Relaxed point defects in ScGeS3 (R-3)

Each is one defect in a periodic cell, named by the atoms that it adds and removes. Nearby atoms may have rearranged, and its site needn't be the most stable one. Unless it was free, the lattice is the bulk crystal's, which may come from another functional.

One Sc vacancy (Ge10S30Sc9, charge -3), loosely relaxed in r2SCAN+rVV10:
49
Lattice="0 -7.2809 -6.3103 9.4581 -5.4606 0 -3.1527 -9.1011 6.3103" pbc="T T T"
Ge -0.018 -7.296 -5.15
S 5.353 -12.722 -4.777
S 8.384 -14.664 -4.722
S 2.059 -10.887 -4.72
S 8.356 -10.84 -4.722
S 5.229 -9.187 -4.697
S 2.185 -7.293 -4.719
S 7.317 -12.844 -1.768
S 1.136 -9.076 -1.774
S 0.975 -5.382 -1.78
S 7.284 -16.369 -1.588
S 4.273 -14.475 -1.579
S 1.105 -12.819 -1.552
S 4.097 -10.897 -1.559
S 7.378 -9.056 -1.618
S 4.244 -7.346 -1.639
Ge 3.158 -16.355 -1.169
Ge 6.316 -11.017 -1.163
Ge 0.05 -10.845 -1.169
Ge 3.055 -5.478 -1.184
Sc 6.333 -18.163 0.013
Sc -0.003 -14.558 -0.029
Sc 6.456 -14.46 -0.002
Sc 3.18 -12.705 0.034
Sc 2.999 -9.026 -0.025
Sc 6.296 -7.321 -0.001
Sc -0.014 -3.826 -0.02
Sc 3.142 -1.861 0.017
Ge 3.12 -5.555 1.147
Ge 3.171 -16.386 1.155
Ge 6.401 -10.88 1.162
Ge -0.045 -10.829 1.165
S -1.059 -12.828 1.55
S 5.349 -16.354 1.614
S 2.047 -14.503 1.625
S 5.248 -12.789 1.618
S 2.167 -10.906 1.628
S 5.16 -9.035 1.552
S -1.198 -9.113 1.807
S 2.153 -7.392 1.758
S -0.971 -5.362 1.757
S 4.127 -14.572 4.674
S 1.091 -12.675 4.722
S -2.059 -11.027 4.712
S 4.271 -10.97 4.683
S 0.962 -9.125 4.705
S -2.079 -7.203 4.694
Ge 6.32 -14.587 5.145
Sc 3.142 -12.75 6.267

One Sc vacancy (Ge10S30Sc9, charge -2, atomic moments summing to 0.7 μB), loosely relaxed in r2SCAN+rVV10:
49
Lattice="0 -7.2809 -6.3103 9.4581 -5.4606 0 -3.1527 -9.1011 6.3103" pbc="T T T"
Ge -0.012 -7.295 -5.158
S 5.362 -12.729 -4.769
S 8.377 -14.667 -4.736
S 2.06 -10.898 -4.717
S 8.354 -10.847 -4.722
S 5.229 -9.189 -4.696
S 2.186 -7.3 -4.711
S 1.155 -9.091 -1.786
S 0.968 -5.391 -1.765
S 7.328 -12.825 -1.741
S 7.286 -16.363 -1.597
S 4.269 -14.467 -1.57
S 1.096 -12.817 -1.553
S 7.379 -9.069 -1.618
S 4.243 -7.348 -1.643
S 4.103 -10.881 -1.544
Ge 3.152 -16.355 -1.167
Ge 6.309 -10.999 -1.226
Ge 0.046 -10.845 -1.16
Ge 3.061 -5.48 -1.187
Sc 6.335 -18.173 0.016
Sc -0.012 -14.557 -0.01
Sc 6.434 -14.496 0.011
Sc 3.148 -12.72 0.04
Sc 2.981 -9.01 -0.023
Sc 6.294 -7.294 -0.018
Sc 0.014 -3.791 -0.027
Sc 3.149 -1.858 0.015
Ge 3.168 -16.385 1.156
Ge 6.394 -10.891 1.213
Ge -0.05 -10.829 1.178
Ge 3.129 -5.558 1.152
S 5.165 -9.054 1.529
S 5.347 -16.36 1.62
S 2.046 -14.501 1.636
S -1.067 -12.816 1.575
S 5.25 -12.775 1.612
S 2.164 -10.903 1.625
S -0.969 -5.409 1.708
S -1.197 -9.087 1.787
S 2.185 -7.403 1.788
S 4.131 -14.568 4.663
S 1.085 -12.682 4.715
S -2.053 -11.025 4.699
S 4.274 -10.965 4.682
S 0.957 -9.115 4.71
S -2.075 -7.199 4.694
Ge 6.324 -14.584 5.138
Sc 3.143 -12.741 6.263

One Ge vacancy (Ge9S30Sc10, charge -4), relaxed in r2SCAN+rVV10:
49
Lattice="0 -7.2809 -6.3103 9.4581 -5.4606 0 -3.1527 -9.1011 6.3103" pbc="T T T"
S 2.176 -7.255 -4.955
S 8.373 -10.856 -4.941
S 5.213 -9.183 -4.685
S 5.325 -12.746 -4.64
S 2.053 -10.86 -4.644
S 7.268 -16.338 -1.671
S 1.142 -12.78 -1.661
S 7.384 -9.045 -1.711
S 4.229 -14.494 -1.61
S 7.409 -12.813 -1.634
S 4.127 -10.941 -1.615
S 1.085 -9.02 -1.646
S 4.218 -7.357 -1.65
S 0.968 -5.5 -1.645
S -2.075 -14.505 -1.421
Ge 3.131 -16.425 -1.18
Ge -0.009 -10.923 -1.206
Ge 6.327 -10.904 -1.175
Ge 3.162 -5.432 -1.201
Sc 3.166 -9.087 -0.058
Sc 6.307 -18.265 -0.008
Sc -0.046 -14.586 -0.039
Sc 6.297 -14.591 -0.028
Sc 3.135 -12.76 0.01
Sc 0.015 -7.251 -0.025
Sc 6.358 -7.247 -0.005
Sc 0 -3.574 -0.035
Ge -0.019 -10.935 1.127
Ge 3.175 -5.417 1.135
Ge 3.148 -16.408 1.155
Ge 6.315 -10.917 1.157
S 8.384 -7.334 1.382
S 5.342 -16.337 1.599
S 2.091 -14.485 1.61
S 5.222 -12.822 1.592
S 2.18 -10.903 1.569
S 5.165 -9.057 1.608
S -1.099 -9.025 1.585
S 2.079 -7.35 1.563
S -0.96 -5.504 1.62
S -1.076 -12.794 1.667
S 1.097 -12.659 4.635
S 4.255 -10.98 4.598
S 0.98 -9.092 4.594
S 4.134 -14.584 4.904
S -2.066 -10.985 4.897
Ge 6.301 -14.565 6.288
Sc 3.2 -12.772 6.279
Sc -0.043 -10.889 6.293

One Ge vacancy (Ge9S30Sc10, charge -3, atomic moments summing to 0.7 μB), relaxed in r2SCAN+rVV10:
49
Lattice="0 -7.2809 -6.3103 9.4581 -5.4606 0 -3.1527 -9.1011 6.3103" pbc="T T T"
S 8.418 -10.95 -4.954
S 2.07 -7.267 -4.955
S 5.334 -12.738 -4.66
S 2.054 -10.858 -4.651
S 5.221 -9.181 -4.693
S 7.269 -16.362 -1.668
S 1.124 -12.796 -1.652
S 7.388 -9.042 -1.698
S 4.24 -7.346 -1.654
S 4.23 -14.493 -1.621
S 7.408 -12.816 -1.64
S 4.122 -10.941 -1.618
S 1.085 -9.016 -1.638
S 0.963 -5.477 -1.643
Ge 3.134 -16.418 -1.186
Ge -0.007 -10.924 -1.198
Ge 6.323 -10.911 -1.177
Ge 3.155 -5.439 -1.191
Sc 3.172 -9.083 -0.056
Sc 6.307 -18.272 -0.013
Sc -0.057 -14.596 -0.038
Sc 6.297 -14.587 -0.032
Sc 3.14 -12.763 0.007
Sc 0.008 -7.25 -0.021
Sc 6.366 -7.242 -0.008
Sc 0.002 -3.568 -0.032
Ge 3.156 -16.402 1.145
Ge -0.017 -10.929 1.133
Ge 3.172 -5.425 1.142
Ge 6.313 -10.914 1.152
S 8.428 -7.258 1.374
S 5.347 -16.361 1.596
S 2.068 -14.496 1.608
S 5.223 -12.823 1.593
S 2.185 -10.905 1.567
S -1.102 -9.021 1.588
S 5.184 -9.041 1.608
S 2.076 -7.352 1.568
S -0.963 -5.477 1.62
S -1.081 -12.798 1.653
S 1.089 -12.66 4.643
S 4.255 -10.983 4.605
S 0.974 -9.1 4.613
S 4.238 -14.574 4.906
S -2.11 -10.891 4.908
S -2.119 -7.3 4.891
Ge 6.306 -14.561 6.288
Sc 3.2 -12.769 6.269
Sc -0.044 -10.892 6.3

One S vacancy (Ge10S29Sc10, charge +2), loosely relaxed in r2SCAN+rVV10:
49
Lattice="0 -7.2809 -6.3103 9.4581 -5.4606 0 -3.1527 -9.1011 6.3103" pbc="T T T"
Sc 6.317 -10.886 -6.219
Ge 8.917 -12.759 -5.261
S 2.064 -10.786 -4.762
S 5.335 -12.732 -4.652
S 5.1 -9.129 -4.714
S 8.29 -14.732 -4.587
S 8.292 -10.777 -4.576
S 1.206 -12.69 -1.742
S 1.078 -8.961 -1.651
S 7.26 -16.396 -1.635
S 4.228 -14.476 -1.647
S 7.412 -12.807 -1.611
S 4.115 -10.92 -1.627
S 7.377 -9.01 -1.593
S 4.286 -7.387 -1.632
S 0.973 -5.47 -1.634
Ge 3.166 -16.387 -1.188
Ge 0.001 -10.856 -1.188
Ge 3.163 -5.523 -1.153
Ge 6.298 -10.925 -1.141
Sc 0.158 -14.346 -0.266
Sc 6.301 -18.141 0.025
Sc 6.293 -14.559 -0.029
Sc 3.229 -12.71 0.03
Sc 3.131 -9.109 -0.017
Sc -0.004 -7.28 0.042
Sc -0.021 -3.701 -0.013
Sc 6.253 -7.36 0.113
Ge 3.112 -16.365 1.13
Ge 0.02 -10.92 1.141
Ge 6.291 -10.929 1.188
Ge 3.154 -5.45 1.175
S -1.053 -12.874 1.532
S 5.301 -16.38 1.638
S 1.971 -14.484 1.566
S 2.193 -10.916 1.633
S -1.121 -9.058 1.627
S 2.066 -7.346 1.643
S -0.966 -5.445 1.65
S 5.23 -12.852 1.659
S 5.141 -9.073 1.683
S 1.199 -12.775 4.612
S -2.001 -11.067 4.618
S 4.253 -11.02 4.699
S 0.93 -9.111 4.683
S -2.024 -7.156 4.654
S 4.366 -14.579 5.048
Ge -2.796 -9.121 5.175
Sc 0.137 -11.121 6.095

One S vacancy (Ge10S29Sc10, charge +4), loosely relaxed in r2SCAN+rVV10:
49
Lattice="0 -7.2809 -6.3103 9.4581 -5.4606 0 -3.1527 -9.1011 6.3103" pbc="T T T"
Sc 6.323 -10.881 -6.262
Ge 8.94 -12.762 -5.258
S 5.329 -12.736 -4.661
S 2.057 -10.779 -4.739
S 5.116 -9.144 -4.716
S 8.265 -14.733 -4.61
S 8.281 -10.795 -4.57
S 1.207 -12.709 -1.737
S 1.059 -8.966 -1.659
S 7.255 -16.402 -1.625
S 4.243 -14.477 -1.624
S 7.388 -12.787 -1.589
S 4.144 -10.914 -1.625
Ge 6.303 -10.918 -1.572
S 7.366 -9.039 -1.591
S 4.276 -7.38 -1.628
S 0.958 -5.464 -1.606
Ge 3.164 -16.395 -1.181
Ge -0.001 -10.879 -1.176
Ge 3.164 -5.497 -1.165
Sc 0.156 -14.367 -0.233
Sc 6.285 -14.632 -0.009
Sc 3.181 -12.739 0.023
Sc 3.089 -9.072 -0.032
Sc 0.028 -7.297 0.047
Sc 0.04 -3.661 -0.009
Sc 6.304 -18.167 0.058
Sc 6.246 -7.293 0.086
Ge 3.12 -16.37 1.138
Ge 0.019 -10.935 1.153
Ge 3.147 -5.435 1.162
S 1.999 -14.477 1.582
S -1.051 -12.878 1.562
S 5.246 -12.816 1.649
S 2.208 -10.906 1.602
Ge 6.281 -10.92 1.605
S -1.116 -9.052 1.609
S 2.07 -7.342 1.648
S -1.009 -5.445 1.639
S 5.305 -16.371 1.671
S 5.149 -9.081 1.664
S 1.198 -12.763 4.591
S -1.998 -11.074 4.609
S 4.272 -11.014 4.69
S 0.934 -9.108 4.682
S -2.02 -7.157 4.674
S 4.362 -14.594 5.002
Ge -2.805 -9.129 5.159
Sc 0.148 -11.107 6.096

One S vacancy (Ge10S29Sc10, charge -4), loosely relaxed in r2SCAN+rVV10:
49
Lattice="0 -7.2809 -6.3103 9.4581 -5.4606 0 -3.1527 -9.1011 6.3103" pbc="T T T"
S 5.02 -9.375 -4.959
S 8.367 -14.595 -4.874
S 8.274 -10.895 -4.788
S 1.995 -10.838 -4.78
S 5.314 -12.803 -4.731
Ge 0.337 -7.219 -4.683
S 7.412 -12.781 -1.765
S 1.115 -12.596 -1.693
S 4.118 -10.887 -1.741
S 7.368 -9.031 -1.685
S 4.241 -7.359 -1.716
S 0.943 -5.433 -1.685
S 7.352 -16.386 -1.591
S 4.198 -14.544 -1.512
S 1.043 -9.057 -1.505
Ge 6.282 -10.944 -1.242
Ge 3.12 -5.499 -1.237
Ge 3.165 -16.398 -0.57
Ge -0.047 -10.899 -0.612
Sc 0.059 -14.376 -0.385
Sc 6.293 -18.238 -0.072
Sc 6.33 -14.576 -0.071
Sc -0.043 -3.598 -0.061
Sc 3.15 -12.712 -0.037
Sc 3.137 -9.11 -0.039
Sc -0.033 -7.275 -0.034
Sc 6.322 -7.266 -0.037
Ge 6.288 -10.927 1.095
Ge 3.146 -5.445 1.101
S 1.891 -14.321 1.352
S -1.22 -13.263 1.375
S 5.571 -16.367 1.462
S 2.388 -10.825 1.483
S -1.14 -8.813 1.461
S -0.982 -5.39 1.548
S 5.208 -12.805 1.588
S 5.255 -9.001 1.562
S 2.048 -7.31 1.6
Ge -0.034 -10.99 1.911
Ge 3.161 -16.352 1.971
S 1.16 -12.81 4.478
S -2.116 -7.24 4.517
S 4.252 -14.599 4.749
S -2.096 -10.978 4.676
S 4.174 -10.947 4.752
S 0.979 -9.175 4.813
Ge 6.423 -14.511 5.478
Sc 0.084 -11.163 6.026
Sc 3.197 -12.752 6.252

One interstitial Sc atom (Ge10S30Sc11, charge +3), relaxed in r2SCAN+rVV10:
51
Lattice="0 -7.2809 -6.3103 9.4581 -5.4606 0 -3.1527 -9.1011 6.3103" pbc="T T T"
Ge -0.069 -7.291 -5.207
S 2.108 -10.823 -4.801
S 5.177 -9.153 -4.796
S 2.195 -7.328 -4.799
S 8.4 -14.675 -4.686
S 5.384 -12.731 -4.693
S 8.342 -10.852 -4.707
Sc 3.158 -9.103 -3.184
S 7.27 -16.383 -1.68
S 1.156 -12.816 -1.685
S 7.436 -12.809 -1.665
S 7.373 -8.986 -1.686
S 0.932 -5.47 -1.68
S 4.242 -14.463 -1.634
S 4.122 -10.874 -1.569
S 1.136 -9.048 -1.574
S 4.208 -7.379 -1.569
Ge 3.165 -16.384 -1.216
Ge -0.024 -11.002 -1.177
Ge 6.386 -10.91 -1.165
Ge 3.086 -5.418 -1.2
Sc 0.014 -14.514 -0.112
Sc -0.048 -3.625 -0.112
Sc 6.317 -18.195 -0.023
Sc 6.309 -14.57 -0.046
Sc -0.027 -7.23 0.037
Sc 3.15 -12.783 0.055
Sc 6.361 -7.296 0.052
Sc 3.139 -9.113 0.262
Ge 3.19 -16.3 1.116
Ge 3.23 -5.503 1.138
Ge -0.005 -10.916 1.155
Ge 6.309 -10.922 1.169
S 5.355 -16.38 1.612
S 2.011 -14.485 1.625
S -1.08 -12.836 1.575
S 5.237 -12.821 1.612
S -1.093 -9.021 1.597
S -0.945 -5.417 1.592
S 2.173 -10.969 1.681
S 5.248 -9.02 1.686
S 2.043 -7.302 1.685
S 1.121 -12.719 4.569
S -2.084 -11.004 4.565
S 0.988 -9.05 4.573
S -2.068 -7.201 4.634
S 4.11 -14.604 4.661
S 4.256 -10.997 4.651
Ge 6.316 -14.56 5.079
Sc 0.024 -10.907 5.993
Sc 3.192 -12.786 6.215

One interstitial Ge atom (Ge11S30Sc10, charge +2), relaxed in r2SCAN+rVV10:
51
Lattice="0 -7.2809 -6.3103 9.4581 -5.4606 0 -3.1527 -9.1011 6.3103" pbc="T T T"
Ge -0.049 -7.279 -5.216
S 2.077 -10.821 -4.824
S 5.2 -9.175 -4.841
S 2.191 -7.291 -4.837
S 8.412 -14.653 -4.672
S 5.382 -12.712 -4.678
S 8.331 -10.855 -4.717
Ge 3.157 -9.104 -3.157
S 1.157 -12.787 -1.65
S 7.362 -9.007 -1.652
S 7.278 -16.376 -1.633
S 4.25 -14.445 -1.615
S 7.438 -12.807 -1.609
S 0.931 -5.491 -1.65
S 4.125 -10.909 -1.487
S 1.113 -9.028 -1.478
S 4.233 -7.381 -1.494
Ge 3.171 -16.37 -1.217
Ge 3.092 -5.447 -1.17
Ge -0.014 -10.972 -1.123
Ge 6.367 -10.92 -1.105
Sc 0.007 -14.522 -0.109
Sc -0.042 -3.636 -0.084
Sc 6.312 -18.201 -0.009
Sc 6.305 -14.565 -0.009
Sc 3.151 -12.779 0.095
Sc 6.354 -7.291 0.076
Sc -0.015 -7.24 0.094
Sc 3.15 -9.117 0.286
Ge 3.176 -16.334 1.11
Ge -0.015 -10.934 1.205
Ge 6.324 -10.919 1.226
Ge 3.219 -5.474 1.16
S 5.343 -16.388 1.618
S 2.005 -14.518 1.633
S -1.093 -12.858 1.602
S -1.104 -9.032 1.647
S 5.24 -12.824 1.658
S 2.165 -10.976 1.727
S 5.26 -9.016 1.734
S 2.066 -7.293 1.725
S -0.935 -5.411 1.654
S 1.092 -12.73 4.572
S -2.099 -11.009 4.569
S 4.263 -10.989 4.646
S 0.991 -9.049 4.573
S -2.082 -7.201 4.637
S 4.092 -14.613 4.651
Ge 6.292 -14.567 5.074
Sc 0.012 -10.908 6.018
Sc 3.172 -12.776 6.202

One interstitial Ge atom (Ge11S30Sc10, charge +4), relaxed in r2SCAN+rVV10:
51
Lattice="0 -7.2809 -6.3103 9.4581 -5.4606 0 -3.1527 -9.1011 6.3103" pbc="T T T"
Ge -0.072 -7.307 -5.146
S 8.386 -14.691 -4.667
S 5.384 -12.75 -4.663
S 8.357 -10.85 -4.675
S 2.142 -10.801 -4.744
S 5.105 -9.093 -4.712
S 2.196 -7.404 -4.725
Ge 3.154 -9.107 -3.177
S 7.269 -16.386 -1.693
S 1.148 -12.854 -1.689
S 7.42 -12.808 -1.693
S 7.387 -8.968 -1.694
S 0.935 -5.449 -1.694
S 4.229 -14.513 -1.606
S 4.122 -10.797 -1.631
S 1.216 -9.114 -1.646
S 4.174 -7.397 -1.609
Ge 3.147 -16.428 -1.177
Ge -0.02 -11.026 -1.232
Ge 6.391 -10.892 -1.216
Ge 3.083 -5.416 -1.201
Sc 0.018 -14.522 -0.076
Sc -0.046 -3.608 -0.11
Sc 6.311 -18.187 -0.019
Sc 6.308 -14.572 -0.043
Sc 3.147 -12.783 0.032
Sc -0.029 -7.221 -0.018
Sc 6.358 -7.309 0.061
Sc 3.144 -9.102 0.272
Ge 0.018 -10.875 1.126
Ge 6.279 -10.924 1.137
Ge 3.185 -16.282 1.181
Ge 3.234 -5.504 1.161
S -0.962 -5.424 1.534
S 5.356 -16.373 1.635
S 2.019 -14.451 1.643
S -1.07 -12.788 1.552
S 5.228 -12.82 1.602
S -1.077 -8.999 1.579
S 2.182 -10.972 1.669
S 5.246 -9.021 1.693
S 2.02 -7.299 1.672
S 1.14 -12.721 4.591
S -2.081 -10.998 4.573
S 0.982 -9.048 4.594
S 4.127 -14.597 4.725
S 4.239 -11.024 4.673
S -2.058 -7.198 4.655
Ge 6.344 -14.553 5.121
Sc 0.024 -10.917 5.993
Sc 3.191 -12.798 6.274

One interstitial Ge atom (Ge11S30Sc10, charge -2), loosely relaxed in r2SCAN+rVV10:
51
Lattice="0 -7.2809 -6.3103 9.4581 -5.4606 0 -3.1527 -9.1011 6.3103" pbc="T T T"
S 2.544 -7.291 -5.002
S 8.261 -10.687 -4.866
S 5.275 -12.747 -4.832
S 2.139 -10.881 -4.772
S 5.248 -9.236 -4.742
S 8.13 -14.858 -4.63
Ge -0.118 -7.389 -4.369
Ge 1.549 -5.57 -3.411
S 1.17 -12.763 -1.751
S 7.286 -16.405 -1.676
S 4.25 -14.518 -1.698
S 4.17 -10.969 -1.672
S 1.064 -8.98 -1.658
S 4.398 -7.515 -1.67
Ge 3.344 -5.482 -1.673
S 7.369 -12.881 -1.617
S 7.415 -9.047 -1.637
Ge 3.176 -16.447 -1.277
Ge 0.016 -10.914 -1.258
Ge 6.355 -10.931 -1.16
S 0.637 -5.523 -1.165
Sc 0.084 -14.628 -0.263
Sc 6.263 -18.257 -0.12
Sc 6.277 -14.623 -0.067
Sc 3.198 -12.762 -0.079
Sc 3.183 -9.106 -0.121
Sc 6.297 -7.338 0.012
Sc -0.082 -7.35 0.183
Sc -0.078 -3.633 0.175
Ge 3.13 -5.449 0.745
Ge 3.151 -16.456 1.062
Ge 0.095 -10.859 1.073
Ge 6.29 -10.96 1.177
S -1.007 -12.809 1.389
S 5.336 -16.395 1.532
S 2.123 -14.497 1.486
S 2.251 -10.921 1.543
S 2.147 -7.348 1.485
S 5.211 -12.886 1.571
S 5.118 -9.109 1.615
S -1.176 -9.154 1.684
S -1.041 -5.571 1.816
S 1.027 -9.14 4.448
S 4.313 -11.013 4.523
S 1.286 -12.562 4.551
S 4.233 -14.671 4.816
S -2.102 -11.061 4.846
S -2.12 -7.367 4.778
Ge 6.338 -14.666 5.741
Sc 3.178 -12.822 6.207
Sc 0.086 -10.993 6.177

One interstitial Ge atom (Ge11S30Sc10, charge -4), loosely relaxed in r2SCAN+rVV10:
51
Lattice="0 -7.2809 -6.3103 9.4581 -5.4606 0 -3.1527 -9.1011 6.3103" pbc="T T T"
Ge -0.016 -7.294 -5.268
S 5.27 -9.208 -5.068
S 5.718 -12.725 -5.006
S 8.399 -14.654 -4.774
S 8.418 -10.821 -4.81
S 1.935 -10.656 -4.848
S 2.157 -7.254 -4.777
Ge 4.74 -10.988 -3.544
S 7.295 -16.374 -1.737
S 7.534 -12.921 -1.705
S 1.029 -12.812 -1.696
Ge 6.425 -10.923 -1.691
S 7.579 -8.9 -1.716
S 1.078 -9.005 -1.645
S 4.154 -14.436 -1.51
S 4.19 -7.353 -1.463
S 1.081 -5.534 -1.478
Ge 0.001 -10.897 -1.185
S 3.778 -10.889 -1.213
Ge 3.141 -16.361 -0.545
Ge 3.186 -5.494 -0.511
Sc 6.285 -18.163 -0.123
Sc -0.021 -14.581 -0.093
Sc 6.264 -14.528 -0.146
Sc 6.365 -7.32 -0.103
Sc 0.047 -3.682 -0.101
Sc -0.043 -7.316 -0.006
Sc 3.065 -12.766 0.122
Sc 3.05 -9.067 0.169
Ge 6.245 -10.887 0.735
Ge -0.059 -10.935 1.156
S 5.45 -16.337 1.375
S -1.064 -5.426 1.446
S 1.89 -14.438 1.515
S -1.15 -12.838 1.546
S 5.265 -12.752 1.512
S 5.276 -9.03 1.542
S -1.194 -9.054 1.583
S 1.775 -7.564 1.662
S 2.075 -10.951 1.775
Ge 2.976 -5.561 2.023
Ge 3.231 -16.282 2.335
S 4.185 -14.592 4.445
S -2.026 -10.989 4.511
S -2.064 -7.189 4.567
S 1.012 -12.813 4.744
S 4.263 -10.886 4.677
S 0.977 -9.092 4.771
Ge 6.356 -14.566 5.005
Sc 3.229 -12.738 6.016
Sc -0.043 -10.918 6.159

One interstitial Ge atom (Ge11S30Sc10, charge +3, atomic moments summing to 0.7 μB), relaxed in r2SCAN+rVV10:
51
Lattice="0 -7.2809 -6.3103 9.4581 -5.4606 0 -3.1527 -9.1011 6.3103" pbc="T T T"
Ge -0.064 -7.292 -5.195
S 2.114 -10.813 -4.797
S 5.159 -9.132 -4.789
S 2.19 -7.343 -4.795
S 8.398 -14.672 -4.679
S 5.386 -12.729 -4.679
S 8.347 -10.849 -4.705
Ge 3.156 -9.102 -3.179
S 7.277 -16.38 -1.676
S 1.154 -12.821 -1.677
S 7.431 -12.81 -1.658
S 7.375 -8.989 -1.68
S 0.934 -5.471 -1.678
S 4.242 -14.476 -1.624
S 4.124 -10.858 -1.563
S 1.158 -9.066 -1.571
S 4.202 -7.387 -1.561
Ge 3.16 -16.394 -1.207
Ge -0.014 -10.998 -1.187
Ge 6.38 -10.909 -1.167
Ge 3.089 -5.427 -1.195
Sc 0.011 -14.524 -0.098
Sc -0.042 -3.622 -0.104
Sc 6.317 -18.191 -0.024
Sc 6.307 -14.572 -0.037
Sc -0.019 -7.235 0.028
Sc 3.155 -12.779 0.052
Sc 6.355 -7.299 0.056
Sc 3.146 -9.11 0.27
Ge 3.18 -16.303 1.135
Ge 0.003 -10.906 1.155
Ge 6.307 -10.925 1.174
Ge 3.23 -5.492 1.151
S 5.348 -16.382 1.618
S 2.012 -14.481 1.629
S -1.08 -12.824 1.571
S 5.237 -12.825 1.623
S -1.09 -9.018 1.603
S -0.944 -5.419 1.585
S 2.175 -10.974 1.688
S 5.254 -9.021 1.7
S 2.044 -7.297 1.691
S 1.12 -12.723 4.575
S -2.09 -11.005 4.561
S 0.988 -9.045 4.572
S -2.07 -7.201 4.636
S 4.107 -14.601 4.68
S 4.253 -11.003 4.653
Ge 6.316 -14.561 5.085
Sc 0.019 -10.908 5.993
Sc 3.183 -12.78 6.236

One interstitial Ge atom (Ge11S30Sc10, charge -1, atomic moments summing to 0.7 μB), loosely relaxed in r2SCAN+rVV10:
51
Lattice="0 -7.2809 -6.3103 9.4581 -5.4606 0 -3.1527 -9.1011 6.3103" pbc="T T T"
S 2.578 -7.339 -5.065
S 5.278 -12.727 -4.817
S 2.145 -10.867 -4.791
S 8.202 -10.671 -4.815
S 5.232 -9.246 -4.783
S 8.217 -14.722 -4.561
Ge -0.084 -7.241 -4.635
Ge 1.661 -5.764 -3.386
S 7.279 -16.41 -1.66
S 4.253 -14.506 -1.695
S 1.172 -12.759 -1.742
S 7.377 -12.86 -1.612
S 4.164 -10.955 -1.647
S 1.057 -9.001 -1.61
S 7.41 -9.023 -1.584
S 4.419 -7.543 -1.645
Ge 3.339 -5.549 -1.582
Ge 3.18 -16.436 -1.29
Ge 0 -10.937 -1.216
S 0.626 -5.471 -1.216
Ge 6.348 -10.924 -1.136
Sc 0.094 -14.636 -0.287
Sc 6.247 -18.248 -0.103
Sc 6.279 -14.612 -0.058
Sc 3.2 -12.761 -0.062
Sc 3.179 -9.119 -0.068
Sc 6.314 -7.324 0.067
Sc -0.082 -7.335 0.16
Sc -0.082 -3.607 0.197
Ge 3.131 -5.457 0.816
Ge 3.138 -16.455 1.046
Ge 0.064 -10.909 1.128
Ge 6.292 -10.959 1.198
S 5.322 -16.402 1.532
S 2.103 -14.508 1.485
S -1.065 -12.898 1.462
S 2.124 -7.341 1.51
S 5.213 -12.885 1.589
S 2.233 -10.942 1.572
S -1.172 -9.15 1.681
S 5.144 -9.094 1.65
S -1.025 -5.535 1.806
S 1.033 -9.151 4.416
S 1.252 -12.645 4.498
S 4.301 -11.022 4.53
S -2.114 -7.322 4.724
S 4.213 -14.666 4.79
S -2.115 -11.048 4.808
Ge 6.342 -14.635 5.554
Sc 0.108 -11.015 6.109
Sc 3.164 -12.806 6.186

One interstitial Ge atom (Ge11S30Sc10, charge -3, atomic moments summing to 0.7 μB), loosely relaxed in r2SCAN+rVV10:
51
Lattice="0 -7.2809 -6.3103 9.4581 -5.4606 0 -3.1527 -9.1011 6.3103" pbc="T T T"
Ge -0.008 -7.293 -5.252
S 5.341 -9.07 -5.144
S 5.723 -12.673 -4.976
S 1.937 -10.641 -4.856
S 8.423 -10.817 -4.816
S 2.172 -7.255 -4.79
S 8.408 -14.65 -4.745
Ge 4.737 -10.885 -3.558
S 7.292 -16.379 -1.718
S 7.514 -12.928 -1.693
S 1.031 -12.817 -1.69
Ge 6.398 -10.93 -1.676
S 7.556 -8.886 -1.67
S 1.082 -8.999 -1.632
S 4.133 -14.482 -1.534
S 1.074 -5.53 -1.491
S 4.202 -7.349 -1.443
Ge 0.006 -10.898 -1.183
S 3.765 -10.911 -1.235
Ge 3.15 -16.388 -0.609
Ge 3.174 -5.48 -0.565
Sc 6.295 -18.174 -0.124
Sc -0.022 -14.584 -0.109
Sc 6.26 -14.533 -0.142
Sc 0.048 -3.678 -0.092
Sc -0.049 -7.316 0.001
Sc 6.36 -7.316 -0.017
Sc 3.059 -12.783 0.114
Sc 3.046 -9.08 0.178
Ge 6.245 -10.891 0.75
Ge -0.058 -10.941 1.154
S 5.258 -16.357 1.298
S 1.975 -14.593 1.416
S -1.063 -5.423 1.45
S -1.146 -12.846 1.541
S 5.256 -12.766 1.499
S -1.214 -9.072 1.583
S 5.258 -9.044 1.566
S 1.793 -7.524 1.672
S 2.078 -10.972 1.771
Ge 3.018 -5.528 1.946
Ge 3.223 -16.295 2.636
S 4.187 -14.594 4.473
S -2.021 -10.994 4.501
S 4.279 -10.884 4.636
S -2.066 -7.198 4.56
S 1.026 -12.808 4.725
S 0.999 -9.091 4.736
Ge 6.376 -14.579 5.021
Sc 3.235 -12.721 6.011
Sc -0.036 -10.915 6.149
